Relaxed point defects in Ba3HgNb2O9 (P-3m1)

Each is one defect in a periodic cell, named by the atoms that it adds and removes. Nearby atoms may have rearranged, and its site needn't be the most stable one. Unless it was free, the lattice is the bulk crystal's, which may come from another functional.

O in place of one Hg atom (Ba12Hg3Nb8O37, charge -4), loosely relaxed in r2SCAN:
60
Lattice="-5.9167 0 7.3702 -5.9167 0 -7.3702 0 -10.2479 0" pbc="T T T"
Ba -5.916 -0.192 -6.782
Nb -5.917 -6.992 -6.148
O -7.369 -6.13 -5.085
O -4.465 -6.128 -5.086
O -5.914 -8.428 -4.965
Ba -5.916 -3.739 -4.981
O -5.917 -1.509 -4.247
Hg -8.875 -5.038 -3.636
Hg -2.962 -5.039 -3.637
Ba -8.072 -1.392 -2.911
Ba -3.761 -1.393 -2.914
Ba -5.919 -6.93 -2.564
O -7.425 -9.058 -2.398
O -4.411 -9.057 -2.394
O -7.281 -4.063 -2.353
O -4.548 -4.061 -2.35
O -8.891 -6.827 -2.136
O -2.933 -6.829 -2.137
O -5.915 -1.674 -1.525
Nb -8.846 -8.629 -1.231
Nb -2.989 -8.63 -1.232
Nb -5.916 -3.491 -1.106
O -8.645 -0.217 -0.393
O -3.188 -0.218 -0.392
O -5.918 -5.434 -0.245
O -10.382 -7.85 0.038
O -1.448 -7.854 0.038
O -0.002 -5.253 0
Ba -8.941 -5.181 -0.025
Ba -2.896 -5.182 -0.025
Ba -5.918 -10.051 0.13
O -10.389 -2.623 0.112
O -1.447 -2.623 0.113
O -7.462 -7.778 0.158
O -4.369 -7.777 0.157
O -4.432 -3.051 0.263
O -7.404 -3.049 0.26
Nb -8.772 -1.741 1.129
Nb -3.064 -1.743 1.13
Nb -5.916 -6.766 1.242
O -9.733 -0.373 1.994
O -2.103 -0.374 1.996
O -7.24 -1.049 2.095
O -4.597 -1.049 2.094
O -7.297 -5.834 2.218
O -4.536 -5.832 2.217
O -5.915 -8.288 2.456
O -9.068 -3.113 2.458
O -2.764 -3.112 2.46
Ba -8.84 -8.346 2.6
Ba -2.998 -8.346 2.602
Ba -5.918 -3.349 2.596
Hg -5.917 -0.059 3.74
O -7.536 -9.195 4.911
O -4.301 -9.19 4.914
Ba -5.917 -6.847 5.008
O -5.916 -1.834 5.099
O -7.27 -4.305 5.156
O -4.567 -4.308 5.156
Nb -5.917 -3.367 6.164

O in place of one Hg atom (Ba12Hg3Nb8O37, charge -1, atomic moments summing to 0.8 μB), loosely relaxed in r2SCAN:
60
Lattice="-5.9167 0 7.3702 -5.9167 0 -7.3702 0 -10.2479 0" pbc="T T T"
Nb -5.959 -6.881 -6.113
O -7.159 -0.764 -5.415
O -7.424 -6.116 -5.088
O -4.621 -5.884 -5.06
O -5.852 -8.384 -5.02
O -4.161 -0.837 -4.962
Ba -5.879 -3.384 -4.918
O -6.933 -0.706 -4.083
Hg -3.056 -5.111 -3.633
O -7.092 -4.271 -2.571
Ba -5.965 -6.97 -2.523
Ba -3.123 -1.635 -2.547
Ba -8.879 -1.712 -2.434
O -7.493 -9.261 -2.26
O -4.362 -9.297 -2.28
O -2.897 -6.929 -2.255
O -8.77 -6.818 -2.138
O -5.779 -1.817 -2.112
O -4.3 -4.116 -2.03
Nb -5.991 -3.484 -1.264
Nb -3.01 -8.559 -1.225
Nb -8.873 -8.517 -1.23
Ba -5.973 -10.237 -0.176
O -6.041 -5.239 -0.075
O -7.491 -2.714 -0.113
O -1.561 -2.508 -0.113
O -8.94 -0.025 -0.054
O -4.392 -7.678 0.045
O -1.406 -7.714 -0.016
Ba -2.96 -5.188 0.037
O -0.081 -5.038 0.019
O -2.996 -0.022 0.033
O -7.369 -7.818 0.147
O -10.336 -7.631 0.064
Ba -8.926 -5.145 0.087
O -10.424 -2.507 0.116
O -4.556 -2.609 0.28
Nb -3.067 -1.776 1.139
Nb -8.917 -1.674 1.222
Nb -5.957 -6.843 1.25
O -7.274 -0.93 2.029
O -4.606 -5.75 2.194
O -7.356 -6.11 2.35
O -8.795 -3.275 2.337
O -2.648 -3.177 2.36
Ba -9.035 -8.583 2.512
Ba -2.873 -8.586 2.504
O -5.655 -8.323 2.45
Ba -6.054 -3.428 2.489
O -4.003 -0.822 2.503
Hg -5.953 -0.02 3.597
Hg -3.042 -5.118 3.675
Ba -5.977 -6.854 4.905
O -7.148 -4.258 4.937
O -7.512 -9.396 5.076
O -4.382 -9.203 5.058
O -5.817 -1.793 5.059
O -4.371 -4.15 5.25
Nb -5.943 -3.42 6.144
Ba -5.875 -10.193 7.215

O in place of one Hg atom (Ba12Hg3Nb8O37, charge -3, atomic moments summing to 0.8 μB), loosely relaxed in r2SCAN:
60
Lattice="-5.9167 0 7.3702 -5.9167 0 -7.3702 0 -10.2479 0" pbc="T T T"
O -5.925 -5.211 -7.349
Ba -5.939 -0.139 -6.95
Nb -5.924 -6.984 -6.147
O -7.367 -6.12 -5.08
O -4.481 -6.106 -5.091
O -5.914 -8.434 -4.991
Ba -5.917 -3.731 -4.974
O -5.672 -1.37 -4.378
Hg -2.954 -5.101 -3.653
Hg -8.888 -5.064 -3.647
Ba -8.273 -1.453 -2.766
Ba -3.486 -1.492 -2.778
Ba -5.917 -6.981 -2.556
O -4.399 -9.156 -2.361
O -4.542 -4.076 -2.378
O -7.293 -4.04 -2.372
O -7.415 -9.153 -2.334
O -8.856 -6.839 -2.153
O -2.965 -6.849 -2.141
O -5.894 -1.675 -1.699
Nb -8.84 -8.596 -1.232
Nb -2.999 -8.616 -1.237
Nb -5.898 -3.475 -1.154
O -8.748 -0.185 -0.313
O -3.117 -0.196 -0.303
O -5.942 -5.387 -0.246
O -10.393 -7.828 0.018
O -1.453 -7.833 0.036
Ba -8.924 -5.156 -0.018
Ba -2.906 -5.172 -0.012
Ba -5.926 -10.115 0.074
O -4.396 -7.779 0.142
O -10.397 -2.614 0.109
O -1.455 -2.615 0.116
O -7.46 -7.783 0.157
O -4.432 -2.974 0.224
O -7.417 -2.898 0.191
Nb -5.923 -6.774 1.235
Nb -8.818 -1.736 1.162
Nb -3.028 -1.726 1.179
O -4.589 -1.019 2.104
O -7.331 -0.937 2.137
O -9.889 -0.459 2.093
O -2.016 -0.458 2.122
O -7.298 -5.823 2.199
O -4.545 -5.82 2.198
O -9.007 -3.159 2.448
O -5.916 -8.266 2.467
O -2.766 -3.126 2.488
Ba -8.866 -8.447 2.555
Ba -2.977 -8.404 2.558
Ba -5.939 -3.34 2.561
Hg -5.898 -0.041 3.728
O -7.53 -9.237 4.946
O -4.282 -9.224 4.919
Ba -5.926 -6.848 5.001
O -4.572 -4.285 5.142
O -5.944 -1.817 5.117
O -7.302 -4.275 5.156
Nb -5.929 -3.377 6.168

O in place of one Hg atom (Ba12Hg3Nb8O37, charge +1, atomic moments summing to 0.9 μB), loosely relaxed in r2SCAN:
60
Lattice="-5.9167 0 7.3702 -5.9167 0 -7.3702 0 -10.2479 0" pbc="T T T"
O -5.932 -5.066 -7.304
Ba -5.997 -0.026 -7.176
Nb -6.005 -6.785 -6.039
O -4.33 -6.167 -5.235
O -5.912 -8.423 -5.107
O -7.556 -1.006 -5.097
O -4.348 -0.907 -5.117
O -7.151 -5.89 -4.843
Ba -5.968 -3.292 -4.846
Hg -3.052 -5.14 -3.68
Hg -8.921 -5.156 -3.613
O -6.211 -0.147 -3.158
O -7.114 -9.574 -2.515
Ba -5.86 -7.002 -2.482
O -4.6 -3.859 -2.487
Ba -2.994 -1.676 -2.456
O -6.056 -1.337 -2.521
O -4.122 -9.379 -2.386
O -8.569 -7.118 -2.369
O -7.3 -3.891 -2.43
Ba -8.972 -1.749 -2.428
O -2.947 -6.895 -2.248
Nb -2.958 -8.563 -1.176
Nb -8.997 -8.507 -1.096
Nb -5.946 -3.534 -1.125
O -10.427 -7.696 -0.183
O -5.878 -5.184 -0.206
O -4.513 -2.441 -0.184
O -8.824 -10.238 -0.074
O -1.503 -2.56 -0.063
O -10.349 -2.537 -0.053
O -7.329 -2.545 -0.057
O -2.95 -10.21 0.035
O -7.376 -7.794 -0.033
O -4.501 -7.764 -0.045
Ba -8.926 -5.106 0.022
Ba -2.954 -5.134 -0.009
O -1.547 -7.525 0.14
Ba -5.942 -0.029 0.107
Nb -5.917 -6.928 1.271
Nb -8.912 -1.709 1.251
Nb -3.027 -1.721 1.251
O -4.433 -6.117 2.163
O -7.22 -5.882 2.17
O -3.13 -3.402 2.152
O -8.848 -3.349 2.22
O -7.495 -0.889 2.281
O -4.437 -0.913 2.261
O -6 -8.426 2.394
Ba -2.887 -8.623 2.535
Ba -9.024 -8.625 2.575
Ba -5.973 -3.408 2.573
Hg -5.962 -10.241 3.808
O -4.034 -9.437 4.907
Ba -6.033 -6.781 4.928
O -5.886 -1.9 4.995
O -7.31 -4.274 5.058
O -4.536 -4.343 5.129
O -7.243 -9.202 5.326
Nb -5.974 -3.431 6.185

O in place of one Nb atom (Ba12Hg4Nb7O37, charge +1), loosely relaxed in r2SCAN:
60
Lattice="-5.9167 0 7.3702 -5.9167 0 -7.3702 0 -10.2479 0" pbc="T T T"
O -5.916 -6.816 -5.576
O -5.916 -8.136 -5.051
O -7.34 -0.746 -5.051
O -7.13 -6.113 -4.981
O -4.704 -6.121 -4.996
Ba -5.91 -3.477 -5.002
O -4.458 -0.727 -5.004
Hg -5.917 -0.027 -3.733
O -7.358 -9.464 -2.539
O -4.514 -9.433 -2.499
Ba -8.889 -1.686 -2.527
Ba -2.943 -1.689 -2.537
O -8.786 -6.981 -2.394
O -3.041 -6.988 -2.391
Ba -5.918 -6.863 -2.432
O -4.515 -4.259 -2.291
O -7.331 -4.242 -2.259
O -5.906 -1.819 -2.107
Nb -5.906 -3.514 -1.25
Nb -8.858 -8.529 -1.2
Nb -2.982 -8.537 -1.202
O -10.176 -7.789 -0.111
O -1.685 -7.789 -0.087
O -7.308 -7.735 -0.104
O -4.536 -7.721 -0.087
O -1.469 -2.384 -0.052
Ba -9.008 -5.19 0.027
Ba -2.818 -5.195 0.036
O -5.915 -5.121 0.037
O -10.365 -2.377 -0.026
O -8.751 -0.031 -0.031
Ba -5.92 -0.013 0.008
O -3.098 -0.038 -0.024
O -7.427 -2.623 0.126
O -4.385 -2.648 0.116
Nb -8.837 -1.752 1.143
Nb -2.984 -1.753 1.146
Nb -5.913 -6.835 1.216
O -7.398 -6.051 2.194
O -4.458 -6.042 2.218
O -5.924 -8.443 2.274
O -9.077 -3.319 2.293
O -2.734 -3.326 2.289
O -4.237 -0.966 2.356
O -7.606 -0.931 2.364
Ba -8.893 -8.536 2.475
Ba -2.936 -8.532 2.484
Ba -5.912 -3.401 2.512
Hg -5.914 -10.185 3.672
Hg -8.827 -5.131 3.68
Hg -2.995 -5.121 3.688
O -7.622 -9.418 5.043
O -4.194 -9.414 5.008
O -5.9 -1.732 4.991
O -7.318 -4.157 5.052
O -4.513 -4.161 5.055
Ba -5.92 -6.788 5.197
Nb -5.919 -3.349 6.138
Ba -5.916 -10.142 7.338
O -5.912 -4.837 7.361

O in place of one Nb atom (Ba12Hg4Nb7O37, charge -1), loosely relaxed in r2SCAN:
60
Lattice="-5.9167 0 7.3702 -5.9167 0 -7.3702 0 -10.2479 0" pbc="T T T"
O -6.047 -6.867 -5.525
O -7.294 -0.913 -5.323
O -4.159 -0.668 -5.057
O -5.977 -8.159 -4.965
O -7.165 -6.209 -4.987
Ba -5.926 -3.52 -4.976
O -4.512 -5.938 -4.729
Hg -5.994 -0.106 -3.727
Hg -2.939 -5.062 -3.608
O -7.085 -4.294 -2.527
Ba -8.933 -1.68 -2.46
Ba -3.02 -1.674 -2.502
O -7.52 -9.354 -2.407
O -4.46 -9.309 -2.428
O -2.851 -6.966 -2.355
Ba -5.939 -6.868 -2.416
O -8.832 -6.855 -2.277
O -5.824 -1.831 -2.2
O -4.306 -4.167 -2.045
Nb -3.024 -8.56 -1.232
Nb -8.902 -8.502 -1.245
Nb -5.969 -3.486 -1.216
O -1.625 -2.481 -0.247
Ba -5.963 -10.238 -0.089
O -4.534 -7.659 -0.093
O -7.531 -2.75 -0.132
O -8.802 -0.098 -0.134
O -1.725 -7.866 0.001
O -7.342 -7.712 -0.021
O -5.974 -5.153 -0.007
O -0.085 -4.857 -0.007
O -3.187 -0.057 -0.026
O -10.141 -7.815 0.059
Ba -9.073 -5.194 0.128
Ba -2.874 -5.216 0.053
O -10.488 -2.384 0.056
O -4.558 -2.571 0.213
Nb -5.95 -6.85 1.219
Nb -8.913 -1.664 1.169
Nb -3.006 -1.718 1.174
O -7.303 -1.07 2.057
O -4.449 -6.056 2.211
O -2.762 -3.388 2.212
O -5.893 -8.468 2.252
O -7.347 -6.012 2.269
O -8.99 -3.284 2.296
Ba -2.976 -8.544 2.452
Ba -8.986 -8.401 2.481
Ba -5.97 -3.413 2.451
O -4.114 -0.91 2.492
Hg -5.996 -10.217 3.634
Hg -3.085 -5.065 3.721
O -7.134 -4.269 4.866
O -5.849 -1.773 4.946
O -7.59 -9.495 5.107
O -4.416 -9.213 5.055
Ba -5.967 -6.818 5.287
O -4.355 -4.094 5.266
Nb -5.957 -3.345 6.154
Ba -5.936 -10.091 7.335

O in place of one Nb atom (Ba12Hg4Nb7O37, charge -2, atomic moments summing to 0.9 μB), loosely relaxed in r2SCAN:
60
Lattice="-5.9167 0 7.3702 -5.9167 0 -7.3702 0 -10.2479 0" pbc="T T T"
O -6.178 -6.939 -5.594
O -7.281 -0.945 -5.336
O -4.136 -0.568 -5.097
O -6.051 -8.212 -4.981
O -7.268 -6.25 -5.001
Ba -5.904 -3.614 -4.971
O -4.438 -5.878 -4.703
Hg -5.993 -0.14 -3.742
Hg -2.908 -5.028 -3.55
O -7.537 -9.329 -2.459
O -4.462 -9.322 -2.452
Ba -5.93 -6.855 -2.49
O -7.051 -4.29 -2.545
Ba -3.047 -1.664 -2.507
O -2.76 -7.035 -2.356
Ba -8.913 -1.698 -2.446
O -8.821 -6.823 -2.265
O -5.836 -1.811 -2.173
O -4.275 -4.094 -1.929
Nb -8.894 -8.493 -1.26
Nb -3.022 -8.575 -1.244
Nb -5.964 -3.492 -1.201
O -1.65 -2.498 -0.27
O -4.531 -7.658 -0.156
O -8.807 -0.087 -0.202
Ba -5.97 -10.228 -0.116
O -7.552 -2.751 -0.116
O -1.735 -7.928 0.015
O -10.151 -7.807 0.043
O -7.346 -7.731 -0.039
O -5.988 -5.163 -0.025
O -0.095 -4.861 -0.006
O -3.22 -0.09 -0.005
Ba -2.866 -5.235 0.078
O -10.517 -2.363 0.082
Ba -9.077 -5.19 0.199
O -4.603 -2.554 0.284
Nb -5.937 -6.86 1.204
Nb -3.017 -1.725 1.186
Nb -8.905 -1.625 1.17
O -7.274 -1.026 2.019
O -5.855 -8.501 2.2
O -4.425 -6.077 2.177
O -7.293 -6.022 2.237
O -2.751 -3.417 2.21
O -8.992 -3.178 2.317
Ba -5.997 -3.399 2.45
Ba -2.991 -8.563 2.457
Ba -9.045 -8.301 2.478
O -4.083 -0.928 2.547
Hg -6.009 -10.201 3.637
Hg -3.115 -5.049 3.738
O -7.064 -4.285 4.852
O -5.827 -1.786 4.93
O -4.434 -9.161 5.029
O -7.591 -9.593 5.149
Ba -5.949 -6.804 5.347
O -4.309 -4.083 5.335
Nb -5.951 -3.325 6.17
Ba -5.932 -10.085 7.348

Ba in place of one O atom (Ba13Hg4Nb8O35, charge +2), loosely relaxed in r2SCAN:
60
Lattice="-5.9167 0 7.3702 -5.9167 0 -7.3702 0 -10.2479 0" pbc="T T T"
Nb -5.686 -6.677 -6.478
O -4.367 -6.023 -5.284
O -4.339 -0.751 -5.278
O -7.459 -0.788 -5.126
O -6.493 -7.651 -4.98
Ba -5.64 -3.096 -4.804
Ba -7.977 -5.573 -4.271
Hg -5.85 -10.03 -3.878
O -4.235 -9.378 -2.477
O -2.915 -7.018 -2.477
O -4.569 -4.249 -2.46
Ba -2.868 -1.709 -2.489
Ba -8.648 -1.521 -2.55
Ba -5.626 -6.976 -2.41
O -7.362 -9.279 -2.34
O -7.363 -4.071 -2.312
O -5.807 -1.756 -2.33
O -8.895 -6.868 -2.221
Nb -2.835 -8.608 -1.284
Nb -8.796 -8.492 -1.307
Nb -5.883 -3.398 -1.334
O -11.051 -5.468 -0.747
Ba -3.102 -5.211 -0.284
O -4.392 -7.762 -0.162
O -1.395 -7.637 -0.218
O -8.802 -0.142 -0.192
O -2.924 -10.224 -0.073
O -5.839 -5.137 -0.107
O -4.339 -2.595 -0.057
Ba -5.845 0 -0.097
O -7.353 -7.724 -0.012
Ba -8.609 -5.112 0.025
O -7.328 -2.564 -0.02
O -1.461 -2.487 -0.008
O -10.299 -7.974 0.104
O -10.301 -2.819 0.136
O -0.794 -4.935 0.952
Nb -8.802 -1.643 1.123
Nb -5.807 -6.879 1.17
Nb -2.934 -1.778 1.209
O -4.283 -6.16 2.079
O -5.851 -8.465 2.229
Ba -5.996 -3.345 2.165
O -4.362 -0.928 2.211
O -7.438 -0.797 2.175
Ba -3.064 -8.762 2.338
O -7.084 -5.964 2.278
O -2.829 -3.256 2.325
Ba -8.711 -8.555 2.417
O -8.749 -3.147 2.434
Hg -8.754 -5.103 3.604
Hg -5.842 -0.243 3.727
Hg -4.251 -4.259 4.5
Ba -5.932 -7.057 4.7
O -7.392 -9.469 4.994
O -4.243 -9.345 4.961
O -7.231 -4.364 5.242
O -5.739 -2.058 5.279
Nb -6.023 -3.6 6.503
Ba -5.842 -0.062 7.231

Ba in place of one O atom (Ba13Hg4Nb8O35, charge +4), loosely relaxed in r2SCAN:
60
Lattice="-5.9167 0 7.3702 -5.9167 0 -7.3702 0 -10.2479 0" pbc="T T T"
O -6.39 -5.122 -6.668
Nb -5.708 -6.878 -6.334
O -4.262 -6.223 -5.233
O -4.348 -0.659 -5.212
O -7.481 -0.848 -5.148
Ba -5.652 -2.95 -5.003
O -6.431 -7.749 -4.803
Ba -7.518 -5.368 -4.138
Hg -5.902 -10.069 -3.824
O -4.945 -4.453 -2.649
Ba -2.99 -1.667 -2.562
Ba -8.742 -1.623 -2.557
O -5.801 -1.824 -2.37
O -4.302 -9.397 -2.295
O -2.886 -7.044 -2.293
O -8.616 -6.89 -2.302
O -7.327 -9.372 -2.226
Ba -5.627 -7.086 -2.214
O -7.612 -3.962 -2.084
Nb -5.924 -3.436 -1.354
Nb -8.792 -8.514 -1.345
Nb -2.914 -8.674 -1.161
Ba -3.033 -5.153 -0.2
O -8.815 -10.221 -0.087
O -10.333 -7.821 -0.063
O -4.326 -2.66 -0.134
O -1.38 -2.452 -0.072
Ba -5.864 -0.048 -0.053
O -1.359 -7.79 -0.021
O -5.854 -5.127 -0.034
O -10.333 -2.56 -0.023
O -7.325 -2.438 0.036
O -2.977 -0.031 0.005
O -4.342 -7.717 0.054
O -7.325 -7.633 0.131
Ba -8.698 -5.066 0.08
Nb -8.809 -1.601 1.091
Nb -5.872 -6.842 1.211
Nb -2.958 -1.798 1.2
O -4.049 -6.05 2.144
Ba -6.075 -3.206 2.234
O -4.373 -0.991 2.195
O -2.838 -3.342 2.299
O -8.886 -3.159 2.313
O -7.503 -0.795 2.279
Ba -3.042 -8.706 2.384
O -5.83 -8.355 2.39
Ba -8.751 -8.597 2.453
O -6.863 -5.836 2.498
Hg -8.855 -5.129 3.623
Hg -5.865 -0.102 3.667
Hg -4.387 -5.139 3.926
O -4.227 -9.309 4.946
Ba -6.182 -7.236 4.906
O -5.553 -2.132 4.854
O -7.451 -9.554 5.122
O -7.405 -4.154 5.134
O -4.849 -4.967 5.879
Nb -5.995 -3.375 6.171
Ba -5.856 -0.042 7.277

Ba in place of one O atom (Ba13Hg4Nb8O35, charge +3, atomic moments summing to 0.8 μB), loosely relaxed in r2SCAN:
60
Lattice="-5.9167 0 7.3702 -5.9167 0 -7.3702 0 -10.2479 0" pbc="T T T"
Nb -5.691 -6.696 -6.499
O -4.413 -5.96 -5.296
O -4.347 -0.724 -5.25
O -7.492 -0.877 -5.098
O -6.441 -7.684 -5.022
Ba -5.622 -3.104 -4.842
Ba -7.88 -5.558 -4.313
Hg -5.84 -10.063 -3.86
O -2.908 -7.056 -2.484
O -4.689 -4.324 -2.492
Ba -2.924 -1.684 -2.51
Ba -8.664 -1.514 -2.527
O -4.269 -9.394 -2.364
O -7.38 -9.288 -2.399
Ba -5.631 -7.004 -2.366
O -5.84 -1.79 -2.358
O -8.87 -6.874 -2.288
O -7.491 -4.057 -2.24
Nb -2.84 -8.615 -1.257
Nb -8.761 -8.47 -1.314
Nb -5.909 -3.401 -1.328
O -10.993 -5.355 -0.867
Ba -3.109 -5.186 -0.29
O -1.354 -7.61 -0.233
Ba -5.842 -10.247 -0.084
O -4.344 -7.708 -0.099
O -5.844 -5.139 -0.072
O -4.353 -2.598 -0.125
O -1.446 -2.429 -0.075
O -8.772 -0.091 -0.15
Ba -11.731 -0.034 -0.118
O -2.913 -10.212 -0.019
O -7.328 -7.712 -0.043
O -7.316 -2.537 0.031
O -10.272 -7.908 0.071
Ba -8.585 -5.093 0.126
O -10.324 -2.728 0.096
O -0.76 -4.941 0.849
Nb -8.781 -1.629 1.138
Nb -5.773 -6.854 1.201
Nb -2.952 -1.775 1.206
O -5.854 -8.475 2.214
O -4.302 -6.13 2.204
O -4.387 -0.938 2.173
O -7.103 -5.996 2.299
Ba -5.97 -3.347 2.25
O -2.965 -3.33 2.27
O -7.471 -0.803 2.263
Ba -3.052 -8.767 2.377
Ba -8.712 -8.542 2.396
O -8.797 -3.159 2.408
Hg -8.785 -5.115 3.622
Hg -5.834 -0.198 3.727
Hg -4.135 -4.406 4.574
Ba -5.969 -7.098 4.686
O -7.401 -9.52 5.048
O -4.258 -9.353 5.002
O -5.547 -2.224 5.061
O -7.258 -4.32 5.207
Nb -6.027 -3.551 6.451

Hg in place of one O atom (Ba12Hg5Nb8O35, charge +2), loosely relaxed in r2SCAN:
60
Lattice="-5.9167 0 7.3702 -5.9167 0 -7.3702 0 -10.2479 0" pbc="T T T"
Nb -5.775 -6.868 -6.334
O -5.944 -8.413 -5.195
O -4.608 -6.04 -5.068
O -4.366 -0.894 -5.101
O -7.544 -0.968 -5.023
Ba -5.841 -3.31 -4.914
Hg -7.731 -6.013 -4.51
Hg -5.894 -10.174 -3.751
Ba -3.026 -1.695 -2.526
O -2.831 -7.031 -2.375
O -8.726 -6.9 -2.373
Ba -8.747 -1.455 -2.384
O -4.267 -9.38 -2.299
Ba -5.683 -6.903 -2.35
O -4.563 -4.304 -2.326
O -7.369 -4.146 -2.316
O -5.811 -1.804 -2.317
O -7.367 -9.355 -2.237
Nb -8.756 -8.431 -1.315
Nb -5.944 -3.421 -1.303
Nb -2.895 -8.561 -1.224
O -4.439 -7.703 -0.06
O -10.369 -7.579 -0.14
Ba -3.003 -5.123 -0.142
O -1.41 -2.428 -0.083
O -8.903 -10.227 -0.013
Ba -5.906 -10.245 -0.007
O -7.453 -7.689 0.048
Ba -8.777 -5.088 0.007
O -5.93 -5.148 -0.011
O -10.333 -2.568 -0.012
O -4.373 -2.614 -0.038
O -7.357 -2.507 -0.02
Ba -11.787 -0.002 0.001
O -1.528 -7.633 0.051
O -3.005 -0.017 0.087
O -0.219 -5.057 0.191
Nb -5.844 -6.813 1.236
Nb -8.906 -1.651 1.161
Nb -2.988 -1.724 1.166
O -2.744 -3.506 2.11
O -5.876 -8.493 2.24
O -7.242 -6.069 2.342
O -4.441 -6.107 2.299
O -8.861 -3.283 2.252
Ba -6.164 -3.309 2.303
O -4.374 -1.106 2.316
O -7.51 -0.874 2.3
Ba -3.085 -8.781 2.409
Ba -8.777 -8.556 2.443
Hg -8.869 -5.121 3.629
Hg -5.913 -0.073 3.73
Hg -3.622 -4.234 3.822
Ba -5.893 -6.927 4.755
O -5.563 -2.071 4.907
O -4.267 -9.314 5.018
O -7.352 -4.145 5.081
O -7.401 -9.511 5.243
O -4.631 -4.749 5.476
Nb -5.985 -3.41 6.19

Hg in place of one O atom (Ba12Hg5Nb8O35, charge +4), loosely relaxed in r2SCAN:
60
Lattice="-5.9167 0 7.3702 -5.9167 0 -7.3702 0 -10.2479 0" pbc="T T T"
O -6.211 -5.137 -6.977
Nb -5.78 -6.859 -6.362
O -4.337 -0.712 -5.179
O -4.468 -6.318 -5.069
O -7.448 -0.976 -5.102
Ba -5.784 -3.189 -4.897
O -6.782 -7.503 -4.726
Hg -7.893 -5.74 -4.613
Hg -5.873 -10.096 -3.833
Ba -2.996 -1.68 -2.617
Ba -8.688 -1.417 -2.489
O -4.294 -9.337 -2.355
O -8.771 -6.881 -2.41
Ba -5.728 -6.83 -2.361
O -7.278 -4.267 -2.376
O -7.364 -9.318 -2.348
O -2.765 -6.989 -2.32
O -4.502 -4.23 -2.346
O -5.824 -1.784 -2.317
Nb -8.751 -8.417 -1.363
Nb -2.9 -8.551 -1.284
Nb -5.936 -3.416 -1.337
Ba -3.039 -5.102 -0.249
Ba -5.921 -10.222 -0.094
O -4.376 -7.731 -0.059
O -7.394 -2.578 -0.062
O -8.82 -0.029 -0.114
O -10.36 -7.771 -0.031
O -7.396 -7.68 -0.022
O -5.875 -5.154 -0.021
O -4.379 -2.679 0.049
O -10.36 -2.59 0.024
O -1.458 -2.647 0.043
O -1.402 -7.837 0.055
Ba -8.707 -5.107 0.084
O -3.061 -0.121 0.067
Nb -2.97 -1.716 1.119
Nb -8.877 -1.63 1.098
Nb -5.793 -6.806 1.199
O -5.887 -8.493 2.207
O -7.452 -0.91 2.224
O -4.332 -6.154 2.263
O -7.156 -6.037 2.328
Ba -6.117 -3.323 2.254
O -8.905 -3.214 2.294
Ba -3.13 -8.782 2.388
Ba -8.675 -8.556 2.382
O -2.699 -3.715 2.394
O -4.237 -1.294 2.474
Hg -8.861 -5.117 3.579
Hg -5.886 -0.077 3.64
Hg -3.739 -4.255 4.099
Ba -5.903 -6.979 4.712
O -4.27 -9.317 4.991
O -5.703 -1.956 5.047
O -7.282 -4.21 5.067
O -7.456 -9.55 5.161
O -4.715 -4.856 5.727
Nb -6.001 -3.391 6.205
Ba -5.825 -0.037 7.202

Hg in place of one O atom (Ba12Hg5Nb8O35, charge -2), loosely relaxed in r2SCAN:
60
Lattice="-5.9167 0 7.3702 -5.9167 0 -7.3702 0 -10.2479 0" pbc="T T T"
Nb -5.894 -6.935 -6.217
O -5.4 -8.693 -5.536
O -7.512 -0.792 -5.203
O -4.503 -6.052 -5.147
O -7.17 -6.458 -4.842
Ba -6.148 -3.701 -4.816
O -4.594 -1.627 -4.569
Hg -5.923 -10.195 -3.797
Hg -3.01 -5.057 -3.593
Ba -8.808 -1.627 -2.826
O -7.553 -9.089 -2.587
O -4.333 -9.185 -2.497
Ba -5.771 -6.795 -2.477
O -4.71 -4.115 -2.399
O -7.484 -3.832 -2.354
Ba -3.131 -1.81 -2.364
O -2.956 -6.776 -2.203
O -8.201 -6.355 -1.983
O -5.957 -1.559 -1.991
Nb -8.931 -8.1 -1.617
Nb -3.01 -8.553 -1.261
Nb -6.098 -3.324 -1.172
O -10.39 -7.333 -0.358
Hg -9.07 -0.056 -0.17
O -3.038 -0.033 -0.202
Ba -0.291 -0.009 -0.167
O -4.433 -7.686 -0.066
O -5.925 -5.103 -0.086
Ba -3.039 -5.147 -0.058
O -7.315 -7.662 0.01
O -4.346 -2.656 -0.01
O -1.454 -2.494 -0.013
O -1.547 -7.774 0.085
O -0.346 -5.212 0.116
Ba -5.925 -0.007 0.144
Ba -8.774 -5.141 0.168
O -7.264 -2.624 0.246
O -10.441 -3.156 0.554
Nb -5.945 -6.901 1.165
Nb -2.96 -1.797 1.151
Nb -9.132 -2.053 1.572
O -8.14 -0.455 2.009
O -4.398 -5.986 2.122
O -4.282 -0.832 2.107
O -5.844 -8.453 2.209
Ba -3.071 -8.621 2.294
O -2.906 -3.326 2.333
O -7.192 -6.041 2.376
Ba -5.747 -3.6 2.433
O -8.251 -3.473 2.481
Ba -8.763 -8.32 2.602
Hg -3.035 -5.298 3.673
Hg -6.234 -0.579 3.712
O -4.355 -8.656 4.588
Ba -6.12 -6.769 4.854
O -7.445 -9.065 5.063
O -7.267 -3.947 5.085
O -4.574 -4.54 5.266
O -5.156 -1.878 5.708
Nb -5.816 -3.519 6.282
